Relaxed crystal structures

SrMg3SnN4 (Cm), relaxed in HSE06:
{"group": "Cm", "cell": {"a": 12.073, "b": 3.443, "c": 8.522, "beta": 134.38}, "sites": [["Sr", "2a", 0, 0, 0], ["Mg", "2a", 0.1752, 0, 0.8398], ["Mg", "2a", 0.3678, 0, 0.5541], ["Mg", "2a", 0.8028, 0, 0.1846], ["Sn", "2a", 0.6279, 0, 0.4566], ["N", "2a", 0.2294, 0, 0.6553], ["N", "2a", 0.3996, 0, 0.1831], ["N", "2a", 0.5871, 0, 0.8563], ["N", "2a", 0.7465, 0, 0.3629]]}

Sr2BeN2 (I4/mmm), relaxed in HSE06:
{"group": "I4/mmm", "cell": {"a": 3.806, "c": 11.835}, "sites": [["Sr", "4e", 0, 0, 0.3475], ["Be", "2a", 0, 0, 0], ["N", "4e", 0, 0, 0.1298]]}

Sr2BeN2 (C2/m), relaxed in HSE06:
{"group": "C2/m", "cell": {"a": 12.143, "b": 3.91, "c": 9.42, "beta": 128.03}, "sites": [["Sr", "4i", 0.0961, 0, 0.3483], ["Sr", "4i", 0.2613, 0, 0.1562], ["Be", "4i", 0.413, 0, 0.8798], ["N", "4i", 0.2638, 0, 0.6807], ["N", "4i", 0.4304, 0, 0.0745]]}

SrBi2Te4 (R-3m), relaxed in HSE06:
{"group": "R-3m", "cell": {"a": 4.486, "c": 44.037}, "sites": [["Sr", "3a", 0, 0, 0], ["Bi", "6c", 0, 0, 0.4256], ["Te", "6c", 0, 0, 0.1294], ["Te", "6c", 0, 0, 0.287]]}

SrBe2N2 (I4/mcm), relaxed in HSE06:
{"group": "I4/mcm", "cell": {"a": 5.584, "c": 7.554}, "sites": [["Sr", "4a", 0, 0, 0.25], ["Be", "8h", 0.1271, 0.6271, 0], ["N", "8h", 0.3321, 0.8321, 0]]}

SrIn2As2 (P63/mmc), relaxed in HSE06:
{"group": "P6_3/mmc", "cell": {"a": 4.245, "c": 18.253}, "sites": [["Sr", "2a", 0, 0, 0], ["In", "4f", "1/3", "2/3", 0.1733], ["As", "4f", "1/3", "2/3", 0.6092]]}

SrCaSn (Pnma), relaxed in HSE06:
{"group": "Pnma", "cell": {"a": 8.468, "b": 5.171, "c": 9.663}, "sites": [["Sr", "4c", 0.0217, 0.25, 0.1814], ["Ca", "4c", 0.1486, 0.25, 0.5699], ["Sn", "4c", 0.2644, 0.25, 0.89]]}
